Relaxed structures: Ta3MoS6Se2

In Ta3MoS6Se2, one Ta atom in 6 (next to 4 S and 2 Se) was replaced by Nb or Bi. All runs used one cell of 24 atoms, in which the atoms and the lattice relaxed.

Ta3MoS6Se2 (Imm2), relaxed in r2SCAN+D3(BJ):
{"group": "Imm2", "cell": {"a": 3.321, "b": 24.54, "c": 5.753}, "sites": [["Mo", "2a", 0, 0, 0.0212], ["S", "4d", 0, 0.0633, 0.3421], ["S", "4d", 0, 0.1869, 0.6802], ["S", "4d", 0, 0.3134, 0.6815], ["Se", "4d", 0, 0.4334, 0.3466], ["Ta", "2b", 0, 0.5, 0.9969], ["Ta", "4d", 0, 0.2498, 0.0142]]}

Ta3MoS6Se2 (Imm2), relaxed in rVV10:
{"group": "Imm2", "cell": {"a": 3.366, "b": 24.66, "c": 5.833}, "sites": [["Mo", "2a", 0, 0, 0.0209], ["S", "4d", 0, 0.0639, 0.3424], ["S", "4d", 0, 0.1863, 0.68], ["S", "4d", 0, 0.314, 0.6814], ["Se", "4d", 0, 0.4323, 0.3463], ["Ta", "2b", 0, 0.5, 0.9975], ["Ta", "4d", 0, 0.2498, 0.0141]]}

Ta3MoS6Se2 (Imm2), relaxed in HSE06+D3(BJ):
{"group": "Imm2", "cell": {"a": 3.272, "b": 23.468, "c": 5.672}, "sites": [["Mo", "2b", 0, 0.5, 0.0211], ["S", "4d", 0, 0.1836, 0.6819], ["S", "4d", 0, 0.316, 0.6801], ["S", "4d", 0, 0.4337, 0.3412], ["Se", "4d", 0, 0.0693, 0.3471], ["Ta", "2a", 0, 0, 0.9962], ["Ta", "4d", 0, 0.2503, 0.0146]]}

Nb substituting for Ta (next to 4 S and 2 Se) in Ta3MoS6Se2 (Imm2), 1 in 6, relaxed in r2SCAN+D3(BJ):
24
Lattice="-6.6466 0 0 -3.3233 0 5.756 -1.6617 12.2374 -2.878" pbc="T T T"
S -6.64 10.681 -1.965
S -3.329 10.682 -1.965
S -4.985 4.572 -1.037
S -1.662 4.571 -1.038
S -4.986 7.671 -1.045
S -1.661 7.674 -1.045
Ta -6.648 6.124 -0.081
Ta -3.322 6.125 -0.083
Nb -6.646 0 0.01
Ta -3.323 0 0.029
S -4.979 1.556 0.913
S -1.668 1.556 0.913
Se -8.308 10.613 0.882
Se -4.985 10.596 0.879
S -6.646 4.563 1.833
S -3.324 4.566 1.833
S -6.647 7.666 1.84
S -3.324 7.665 1.841
Mo -4.974 0 2.752
Mo -1.672 0 2.753
Ta -8.307 6.113 2.795
Ta -4.987 6.113 2.797
Se -6.646 1.624 3.76
Se -3.323 1.641 3.757

Nb substituting for Ta (next to 4 S and 2 Se) in Ta3MoS6Se2 (Imm2), 1 in 6, relaxed in rVV10:
24
Lattice="-6.7346 0 0 -3.3673 0 5.8342 -1.6836 12.3159 -2.9171" pbc="T T T"
S -6.729 10.737 -1.993
S -3.372 10.737 -1.993
S -5.051 4.587 -1.052
S -1.684 4.587 -1.052
S -5.051 7.735 -1.059
S -1.684 7.737 -1.059
Ta -6.735 6.163 -0.083
Ta -3.368 6.163 -0.083
Nb -6.734 0 0.007
Ta -3.367 0 0.028
S -5.045 1.579 0.924
S -1.689 1.579 0.924
Se -5.05 10.639 0.893
Se -8.418 10.657 0.895
S -6.735 4.579 1.858
S -3.368 4.581 1.858
S -6.735 7.729 1.865
S -3.368 7.729 1.865
Mo -5.038 0 2.792
Mo -1.695 0 2.792
Ta -8.419 6.153 2.834
Ta -5.052 6.153 2.834
Se -6.734 1.659 3.812
Se -3.367 1.677 3.81

Nb substituting for Ta (next to 4 S and 2 Se) in Ta3MoS6Se2 (Imm2), 1 in 6, relaxed in HSE06+D3(BJ):
24
Lattice="-6.5497 0 0.0056 -3.2797 0 5.6727 -1.635 11.7261 -2.8336" pbc="T T T"
S -6.541 10.133 -1.938
S -3.273 10.203 -1.928
S -4.928 4.344 -1.006
S -1.624 4.286 -1.024
S -4.928 7.387 -1.014
S -1.624 7.45 -1.034
Ta -3.225 5.868 -0.106
Nb -6.498 0 0.021
Ta -3.323 0 0.025
Ta -6.604 5.87 -0.041
S -1.638 1.523 0.906
S -4.906 1.593 0.896
Se -8.169 10.107 0.867
Se -4.928 10.097 0.864
S -6.538 4.276 1.805
S -3.293 4.339 1.819
S -6.538 7.44 1.815
S -3.293 7.382 1.828
Mo -4.907 0 2.677
Ta -8.139 5.858 2.734
Mo -1.648 0 2.751
Ta -4.969 5.856 2.792
Se -6.534 1.619 3.7
Se -3.293 1.629 3.698

Bi substituting for Ta (next to 4 S and 2 Se) in Ta3MoS6Se2 (Imm2), 1 in 6, relaxed in r2SCAN+D3(BJ):
24
Lattice="-6.785 0 0.0005 -3.3929 0 5.8901 -1.696 12.2542 -2.9448" pbc="T T T"
S -6.617 10.64 -1.948
S -3.552 10.641 -1.949
S -1.689 4.574 -1.058
S -1.688 7.68 -1.062
S -5.105 4.623 -1.043
S -5.105 7.627 -1.045
Ta -3.347 6.129 -0.098
Bi -6.779 0 0.002
Ta -3.389 0 0.045
Ta -6.838 6.129 -0.042
Se -5.084 10.547 0.753
Se -8.478 10.669 0.862
S -4.921 1.614 0.997
S -1.856 1.613 0.996
S -6.777 4.575 1.883
S -3.409 4.627 1.899
S -3.409 7.631 1.902
S -6.778 7.68 1.887
Mo -4.994 0 2.799
Mo -1.783 0 2.799
Ta -8.436 6.126 2.847
Ta -5.142 6.125 2.903
Se -3.388 1.708 3.698
Se -6.782 1.585 3.807

Bi substituting for Ta (next to 4 S and 2 Se) in Ta3MoS6Se2 (Imm2), 1 in 6, relaxed in rVV10:
24
Lattice="-6.8864 0 0.0008 -3.4439 0 5.9732 -1.7213 12.2773 -2.9862" pbc="T T T"
S -6.713 10.636 -1.971
S -3.612 10.637 -1.973
S -5.175 4.606 -1.06
S -1.716 4.57 -1.071
S -5.176 7.664 -1.062
S -1.715 7.706 -1.075
Ta -6.925 6.139 -0.051
Ta -3.408 6.139 -0.093
Ta -3.442 0 0.051
Se -5.162 10.529 0.758
Se -8.607 10.662 0.878
S -4.992 1.641 1.015
S -1.89 1.641 1.014
S -6.88 4.571 1.912
S -3.454 4.613 1.924
S -6.881 7.707 1.916
S -3.454 7.671 1.926
Mo -5.071 0 2.838
Mo -1.812 0 2.837
Ta -8.573 6.138 2.894
Ta -5.204 6.138 2.935
Se -3.44 1.748 3.744
Se -6.886 1.615 3.864
Bi -10.327 0 5.97

Bi substituting for Ta (next to 4 S and 2 Se) in Ta3MoS6Se2 (Imm2), 1 in 6, relaxed in HSE06+D3(BJ):
24
Lattice="-6.6863 0 0.003 -3.3457 0 5.8073 -1.6703 11.73 -2.9022" pbc="T T T"
S -6.519 10.122 -1.916
S -3.499 10.123 -1.917
S -1.662 4.303 -1.044
S -5.036 4.368 -1.021
S -5.038 7.357 -1.023
S -1.66 7.426 -1.049
Ta -3.286 5.867 -0.101
Bi -6.681 0 0.009
Ta -3.339 0 0.036
Ta -6.75 5.866 -0.032
Se -5.007 10.036 0.746
Se -8.354 10.153 0.842
S -4.849 1.608 0.986
S -1.829 1.607 0.985
S -6.676 4.304 1.856
S -3.368 4.373 1.879
S -6.678 7.427 1.861
S -3.366 7.362 1.881
Mo -4.919 0 2.761
Mo -1.759 0 2.76
Ta -8.302 5.863 2.804
Ta -5.08 5.864 2.87
Se -3.337 1.694 3.648
Se -6.684 1.577 3.745
